Relaxed surfaces of Na4ZrS4 (P42/nmc)

Miller indices refer to the conventional cell with roughly a = 8.0 Å, c = 6.8 Å. A slab's termination, or an adsorbate's site, needn't be the most stable one. Unless it was free, the lattice is the bulk crystal's, which may come from another functional.

A (001) slab (16 Na, 16 S and 4 Zr atoms), relaxed in r2SCAN+rVV10:
36
Lattice="7.9433 0 0 0 7.9433 0 0 0 28.2473" pbc="T T F"
S 1.986 4.006 7.59
S 1.986 7.908 7.59
Na 0.413 1.986 8.206
Na 3.559 1.986 8.206
Zr 1.986 5.957 8.911
Na 5.957 4.278 10.2
Na 5.957 7.637 10.2
S 0.139 5.957 10.533
S 3.832 5.957 10.533
S 4.122 1.986 10.915
S 7.793 1.986 10.915
Na 1.986 0.178 11.456
Na 1.986 3.794 11.456
Zr 5.957 1.986 12.463
Na 4.173 5.957 13.27
Na 7.742 5.957 13.27
S 5.957 0.102 13.94
S 5.957 3.87 13.94
S 1.986 4.073 14.307
S 1.986 7.841 14.307
Na 0.201 1.986 14.978
Na 3.77 1.986 14.978
Zr 1.986 5.957 15.784
Na 5.957 4.149 16.791
Na 5.957 7.766 16.791
S 0.151 5.957 17.332
S 3.821 5.957 17.332
S 4.111 1.986 17.715
S 7.804 1.986 17.715
Na 1.986 0.306 18.048
Na 1.986 3.666 18.048
Zr 5.957 1.986 19.336
Na 4.385 5.957 20.041
Na 7.53 5.957 20.041
S 5.957 0.035 20.657
S 5.957 3.937 20.657

A (110) slab (16 Na, 16 S and 4 Zr atoms), relaxed in r2SCAN+rVV10:
36
Lattice="6.8247 0 0 0 11.2335 0 0 0 23.7331" pbc="T T F"
Na 5.957 1.089 7.653
S 3.266 1.591 7.678
S 0.146 4.026 7.678
Na 4.28 4.528 7.653
Na 0.867 6.706 7.653
S 3.559 7.207 7.678
S 6.678 9.643 7.678
Na 2.545 10.145 7.653
Zr 1.706 2.808 9.017
Zr 5.118 8.425 9.017
S 0.242 1.439 10.362
S 3.17 4.177 10.362
S 6.582 7.056 10.362
S 3.655 9.794 10.362
Na 4.249 1.295 10.632
Na 5.988 4.321 10.632
Na 2.575 6.912 10.632
Na 0.837 9.938 10.632
Na 0.837 1.295 13.101
Na 2.575 4.321 13.101
Na 5.988 6.912 13.101
Na 4.249 9.938 13.101
S 3.655 1.439 13.371
S 6.582 4.177 13.371
S 3.17 7.056 13.371
S 0.242 9.794 13.371
Zr 5.118 2.808 14.716
Zr 1.706 8.425 14.716
Na 2.545 1.089 16.08
S 6.678 1.591 16.055
S 3.559 4.026 16.055
Na 0.867 4.528 16.08
Na 4.28 6.706 16.08
S 0.146 7.207 16.055
S 3.266 9.643 16.055
Na 5.957 10.145 16.08

A (112) slab (32 Na, 32 S and 8 Zr atoms), relaxed in r2SCAN+rVV10 with the first 28 atoms held:
72
Lattice="11.2335 0 0 0 13.1441 0 0 0 27.6943" pbc="T T F"
S 9.747 2.518 11.789
S 7.103 9.09 11.789
Na 1.25 6.208 12.316
Na 4.367 12.78 12.316
Zr 8.425 4.429 12.389
Zr 8.425 11.001 12.389
Na 1.25 2.651 12.462
Na 4.367 9.223 12.462
S 9.747 6.341 12.989
S 7.103 12.913 12.989
S 4.13 6.549 13.333
S 1.487 13.121 13.333
Na 9.983 0.514 13.76
Na 6.867 7.086 13.76
Na 4.367 3.545 13.934
Na 1.25 10.117 13.934
S 7.103 4.081 14.362
S 9.747 10.653 14.362
S 1.487 4.29 14.705
S 4.13 10.862 14.705
Na 6.867 1.408 15.232
Na 9.983 7.98 15.232
Zr 2.808 6.201 15.305
Zr 2.808 12.773 15.305
Na 9.983 4.422 15.378
Na 6.867 10.994 15.378
S 4.13 1.54 15.905
S 1.487 8.112 15.905
Na 2.913 0.16 7.601
S 4.176 2.705 7.606
Na 2.704 6.732 7.601
S 1.441 9.278 7.606
S 0.799 1.409 9.007
S 4.818 7.981 9.007
Zr 2.602 2.976 9.348
Zr 3.014 9.548 9.348
Na 10.463 3.976 9.567
S 1.667 5.216 9.642
Na 6.388 10.548 9.567
S 3.95 11.788 9.642
Na 5.929 2.48 9.728
Na 10.922 9.052 9.728
Na 9.586 0.732 9.858
Na 7.264 7.304 9.858
S 7.287 4.759 10.268
S 9.563 11.331 10.268
Na 4.437 5.616 10.734
Na 1.179 12.188 10.734
S 3.808 2.585 11.408
S 1.808 9.157 11.408
S 9.425 1.473 16.286
S 7.425 8.045 16.286
Na 6.796 5.014 16.96
Na 10.054 11.586 16.96
S 3.947 5.871 17.427
S 1.67 12.444 17.427
Na 3.97 3.326 17.836
Na 1.647 9.898 17.836
Na 0.312 1.579 17.966
Na 5.305 8.151 17.966
Na 4.846 0.082 18.127
S 9.567 5.414 18.053
Na 0.771 6.654 18.127
S 7.284 11.986 18.053
Zr 8.219 1.083 18.347
Zr 8.631 7.655 18.347
S 6.416 2.65 18.688
S 10.434 9.222 18.688
S 9.792 1.353 20.089
Na 8.529 3.899 20.094
S 7.058 7.925 20.089
Na 8.321 10.471 20.094

A (111) slab (24 Na, 24 S and 6 Zr atoms), relaxed in r2SCAN+rVV10 with the first 24 atoms held:
54
Lattice="10.4724 0 0 4.4475 9.4811 0 0 0 29.7963" pbc="T T F"
S 11.848 9.29 11.837
Na 12.769 6.633 12.064
Na 9.204 4.368 12.301
Na 2.846 3.29 13.158
Na 9.753 1.024 13.396
S 4.65 7.848 13.623
S 4.021 0.794 13.75
Zr 6.419 0.752 13.814
S 7.4 2.941 13.878
S 11.218 5.368 14.005
Na 9.204 7.33 14.232
Na 5.639 5.065 14.47
Na 6.41 9.247 15.326
Na 13.318 6.982 15.564
S 11.304 8.944 15.791
S 10.675 1.89 15.918
S 3.582 4.037 16.046
Zr 11.655 4.079 15.982
S 7.4 6.464 16.174
Na 8.322 3.807 16.4
Na 4.757 1.541 16.638
Na 8.871 0.463 17.495
Na 9.753 7.679 17.733
S 10.675 5.022 17.959
S 2.173 2.787 8.107
Na 3.342 5.303 8.93
S 8.516 3.088 9.079
Na 8.209 5.736 9.104
Zr 10.889 3.558 9.484
S 4.972 7.931 9.496
S 11.133 5.95 9.747
Na 9.235 0.536 9.923
Na 2.151 0.7 9.868
Na 9.876 8.098 10.708
Na 6.58 2.88 11.069
S 11.174 2.329 11.55
S 4.523 4.731 11.499
Zr 5.541 6.91 11.585
S 7.922 6.674 11.732
S 4.127 7.638 18.064
S 6.9 2.502 18.246
Zr 6.509 7.402 18.211
S 3.08 0.1 18.298
Na 1.023 1.951 18.727
Na 12.646 6.214 19.088
Na 5.452 4.131 19.929
Na 8.84 4.295 19.873
S 11.39 8.363 20.049
Zr 7.186 1.273 20.313
S 7.078 6.381 20.3
S 9.559 1.743 20.717
Na 14.313 8.576 20.693
Na 8.707 9.009 20.867
S 5.429 2.044 21.689

A (101) slab (16 Na, 16 S and 4 Zr atoms), relaxed in r2SCAN+rVV10 with the first 12 atoms held:
36
Lattice="7.9433 0 0 0 10.4724 0 0 0 24.8962" pbc="T T F"
S 0.116 10.27 11.002
S 3.855 10.27 11.002
Na 5.957 8.509 11.665
Na 0.218 5.716 11.795
Na 3.754 5.716 11.795
S 5.957 3.616 12.22
S 1.986 3.701 12.676
Na 4.189 1.602 13.101
Na 7.725 1.602 13.101
Na 1.986 9.28 13.231
S 4.088 7.52 13.895
S 7.827 7.52 13.895
S 1.986 9.38 7.526
Na 0.021 7.463 8.121
Na 3.951 7.463 8.121
Na 1.986 4.56 8.503
S 4.093 3.073 8.83
S 7.822 3.073 8.83
Na 5.957 0.917 9.413
S 5.957 6.577 9.672
Zr 5.957 4.124 9.841
Zr 1.986 9.249 9.884
S 1.986 6.812 10.047
Na 1.986 2.075 10.414
Na 5.957 5.242 14.483
S 5.957 0.506 14.85
Zr 5.957 8.541 15.012
Zr 1.986 3.194 15.055
S 1.986 0.74 15.224
Na 1.986 6.401 15.483
S 0.121 4.245 16.066
S 3.85 4.245 16.066
Na 5.957 2.757 16.393
Na 3.992 10.327 16.776
Na 7.922 10.327 16.776
S 5.957 8.409 17.371

A (221) slab (32 Na, 32 S and 8 Zr atoms), relaxed in r2SCAN+rVV10 with the first 30 atoms held:
72
Lattice="11.2335 0 0 5.6167 14.7598 0 0 0 27.6801" pbc="T T F"
Na 6.867 4.362 11.707
Zr 8.425 8.907 11.892
Na 6.867 13.452 12.078
Na 9.983 5.955 12.362
S 12.72 6.64 12.389
S 7.103 7.012 12.542
S 15.364 13.958 12.541
Na 6.867 0.255 12.721
S 9.747 14.329 12.694
Na 4.367 7.518 13.005
Zr 14.042 12.063 13.191
Na 9.983 1.848 13.376
Na 12.484 9.111 13.661
S 9.747 9.796 13.687
S 1.487 2.354 13.84
S 4.13 10.168 13.84
S 7.103 2.725 13.993
Na 4.367 3.411 14.019
Na 6.867 10.673 14.304
Zr 2.808 0.459 14.489
Na 12.484 5.003 14.675
Na 9.983 12.266 14.959
S 12.72 12.952 14.986
S 9.747 5.509 15.138
S 7.103 13.323 15.139
S 4.13 5.881 15.291
Na 6.867 6.566 15.318
Na 15.6 13.829 15.603
Zr 8.425 3.614 15.788
Na 9.983 8.159 15.973
S 7.477 4.552 8.341
S 10.125 1.165 8.384
Na 4.778 4.252 8.377
S 12.865 4.952 8.649
Na 10.113 5.554 8.851
Zr 8.426 2.518 9.341
Na 6.842 6.984 9.564
Na 11.801 2.746 9.848
Na 14.353 13.911 9.828
S 4.092 7.685 9.905
S 6.724 0.985 10.074
S 9.699 8.042 10.068
Na 12.404 8.687 10.233
Zr 2.784 5.776 10.56
Na 4.256 1.417 10.778
Na 4.617 10.13 10.978
S 9.579 3.569 11.204
S 4.25 3.998 11.24
S 7.239 10.902 11.226
S 12.907 11.318 11.202
Na 10.163 11.767 11.536
Na 6.688 0.755 16.144
S 12.6 8.523 16.44
S 3.943 1.203 16.479
S 9.611 1.619 16.455
S 7.271 8.953 16.476
Na 1 2.391 16.702
Na 12.595 11.104 16.902
Zr 2.832 6.745 17.12
Na 4.447 3.835 17.447
S 7.151 4.48 17.612
S 10.126 11.537 17.606
S 12.758 4.836 17.775
Na 5.049 9.776 17.832
Na 8.114 13.37 17.852
Na 10.008 5.538 18.116
Zr 8.424 10.003 18.339
Na 6.737 6.968 18.829
S 3.985 7.569 19.031
S 9.373 7.969 19.339
Na 12.072 8.269 19.303
S 6.725 11.357 19.296

A (211) slab (32 Na, 32 S and 8 Zr atoms), relaxed in r2SCAN+rVV10 with the first 32 atoms held:
72
Lattice="10.4724 0 0 1.5774 13.0491 0 0 0 28.8092" pbc="T T F"
S 8.451 6.773 11.856
S 2.426 0.107 12.041
Na 2.533 7.464 12.259
Na 7.529 4.191 12.525
Na 6.98 0.674 12.604
S 1.797 4.527 12.782
Zr 4.196 4.587 12.829
Zr 4.984 11.112 12.829
S 7.383 11.173 12.876
Na 0.622 1.976 13.054
Na 1.65 11.508 13.133
Na 6.647 8.235 13.399
S 5.176 2.544 13.617
S 11.201 8.926 13.802
Na 10.212 6.02 13.928
S 4.633 6.46 14.266
S 8.995 0.298 14.544
Na 3.416 0.737 14.881
S 4.003 10.88 15.007
S 8.451 4.213 15.192
Na 8.558 11.571 15.41
Na 3.082 8.298 15.676
Na 2.533 4.781 15.755
S 7.822 8.634 15.933
S 1.358 2.231 16.027
Zr 9.432 2.17 15.98
Zr 10.22 8.694 15.98
Na 6.647 6.083 16.205
Na 6.098 2.566 16.284
Na 2.199 12.342 16.55
S 11.201 6.651 16.768
S 6.754 13.033 16.953
S 9.711 0.284 7.626
Na 9.882 10.839 7.79
S 8.852 5.19 8.344
S 8.13 9.07 8.846
Na 7.022 3.433 9.084
S 6.149 0.59 9.481
Na 1.149 0.033 9.632
Zr 9.34 7.101 9.585
Zr 8.553 0.46 9.667
S 1.255 7.223 9.805
Na 2.255 9.614 9.82
Na 6.094 7.224 10.044
Na 6.911 11.085 10.056
Na 10.967 4.421 10.168
S 5.066 4.692 10.614
S 10.932 11.458 10.689
Na 4.338 1.879 10.997
S 9.198 2.329 11.047
S 4.552 9.335 11.268
Na 9.376 9.489 11.8
Na 5.828 10.317 17.009
S 10.652 10.471 17.542
S 4.429 4.428 17.762
Na 9.289 4.879 17.813
S 4.272 8.348 18.12
S 8.561 2.065 18.195
Na 2.66 2.336 18.641
Na 8.294 8.721 18.753
Na 9.111 12.582 18.766
Na 2.478 10.192 18.989
S 3.477 12.583 19.004
Zr 5.075 6.298 19.142
Na 2.005 6.724 19.177
Zr 5.865 12.705 19.225
S 7.478 6.167 19.328
Na 6.605 3.325 19.725
S 7.074 10.737 19.963
S 4.775 1.567 20.465
Na 5.322 8.967 21.02
S 3.917 6.473 21.183

A (212) slab (40 Na, 40 S and 10 Zr atoms), relaxed in r2SCAN+rVV10 with the first 54 atoms held:
90
Lattice="10.4724 0 0 4.4475 16.7086 0 0 0 30.5615" pbc="T T F"
S 7.4 9.388 11.77
Na 4.757 0.564 12.131
Na 13.318 13.092 12.143
Zr 11.655 7.035 12.205
S 3.582 7.011 12.277
S 11.218 15.319 12.422
Na 1.963 2.699 12.691
S 10.675 4.904 12.711
Na 8.322 6.88 12.679
S 7.4 12.942 12.929
Na 5.639 15.147 12.949
Na 9.753 10.966 12.961
S 6.856 2.528 13.218
S 4.021 10.835 13.362
Zr 6.419 10.811 13.435
Na 8.871 0.573 13.508
Na 4.757 4.754 13.497
S 10.675 8.459 13.869
S 2.953 0.231 14.231
Na 8.871 3.936 14.604
Na 4.757 8.117 14.592
Zr 11.655 14.587 14.666
S 14.054 14.564 14.738
S 6.771 6.162 14.883
Na 8.322 14.433 15.14
Na 12.435 10.252 15.152
S 10.675 12.456 15.172
Na 5.306 1.81 15.421
S 2.953 3.786 15.39
Na 11.664 5.991 15.41
S 6.856 10.08 15.679
S 10.045 1.679 15.823
Zr 1.972 1.655 15.896
Na 8.871 8.126 15.969
Na 4.757 12.307 15.958
S 10.675 16.011 16.33
S 2.953 7.784 16.692
Zr 7.208 5.431 17.126
Na 8.871 11.488 17.065
Na 4.757 15.669 17.053
S 9.607 5.408 17.199
S 6.771 13.715 17.344
Na 7.988 1.096 17.613
S 6.227 3.3 17.633
Na 3.874 5.277 17.601
Na 5.306 9.362 17.882
S 13.425 11.339 17.851
Na 11.664 13.543 17.871
S 2.409 0.924 18.14
S 10.045 9.231 18.284
Na 10.782 3.151 18.419
Zr 12.444 9.207 18.357
Na 8.871 15.678 18.43
S 6.227 6.855 18.791
S 1.06 1.232 7.989
Na 3.928 1.386 8.776
S 6.878 1.586 9.291
Na 9.552 2.699 9.467
Zr 5.465 16.365 9.731
Na 2.558 5.394 9.895
S 4.092 14.285 9.924
S 11.447 7.839 9.993
S 7.74 15.677 10.174
Na 6.407 13.051 10.27
Na 12.653 16.234 10.283
S 7.493 5.27 10.459
Na 5.886 7.317 10.76
Zr 6.373 3.237 10.934
S 3.938 3.3 10.927
Na 3.055 9.417 11.121
Na 9.285 14.01 11.358
S 10.583 0.906 11.56
S 13.517 15.337 19.001
Na 4.342 2.232 19.203
Na 10.572 6.826 19.441
S 9.689 12.942 19.634
Zr 7.255 13.006 19.628
Na 7.741 8.925 19.802
S 6.134 10.973 20.102
Na 0.974 0.008 20.279
Na 7.22 3.191 20.292
S 5.887 0.565 20.388
S 9.535 1.957 20.637
S 12.653 8.404 20.569
Na 11.069 10.849 20.666
Zr 12.61 16.586 20.831
Na 4.076 13.544 21.095
S 6.749 14.657 21.271
Na 9.699 14.856 21.786
S 12.568 15.01 22.573

A (210) slab (24 Na, 24 S and 6 Zr atoms), relaxed in r2SCAN+rVV10 with the first 22 atoms held:
54
Lattice="6.8247 0 0 0 17.7617 0 0 0 27.8227" pbc="T T F"
Na 2.567 13.516 12.038
S 0.201 4.545 12.083
Na 4.257 4.246 12.233
S 6.624 13.217 12.187
Na 5.98 15.888 12.828
S 3.211 7.053 12.919
Zr 5.118 11.545 13.023
S 3.211 16.038 13.127
Na 5.98 7.202 13.218
Na 4.257 1.083 13.814
S 6.624 9.873 13.859
S 0.201 0.784 13.963
Na 2.567 9.574 14.009
Na 0.845 3.455 14.605
S 3.613 12.381 14.695
Zr 1.706 16.874 14.799
S 3.613 3.604 14.904
Na 0.845 12.531 14.994
Na 2.567 6.411 15.59
S 0.201 15.202 15.635
S 6.624 6.112 15.74
Na 4.257 14.903 15.785
Na 0.787 0.067 7.691
S 3.44 0.17 7.943
S 6.557 2.601 8.509
Na 2.477 3.011 8.707
Na 5.933 5.146 9.358
Zr 5.049 0.988 9.482
S 3.221 5.54 9.527
S 6.575 17.064 10.258
S 0.137 7.842 10.366
Na 4.25 8.286 10.445
Na 2.479 17.015 10.632
S 3.586 1.834 11.222
Zr 1.695 6.238 11.23
Na 0.848 10.392 11.157
S 3.564 10.821 11.335
Na 0.759 1.906 11.453
Na 6.066 8.751 16.37
S 3.261 17.597 16.488
Zr 5.129 4.419 16.593
S 3.239 8.823 16.6
Na 5.976 0.265 16.666
Na 4.345 11.404 17.19
Na 2.574 2.371 17.378
S 6.688 2.815 17.456
S 0.25 11.355 17.565
S 3.603 5.117 18.295
Zr 1.776 9.669 18.341
Na 0.891 5.511 18.464
Na 4.348 7.646 19.115
S 0.267 8.056 19.313
S 3.384 10.487 19.879
Na 6.037 10.59 20.132
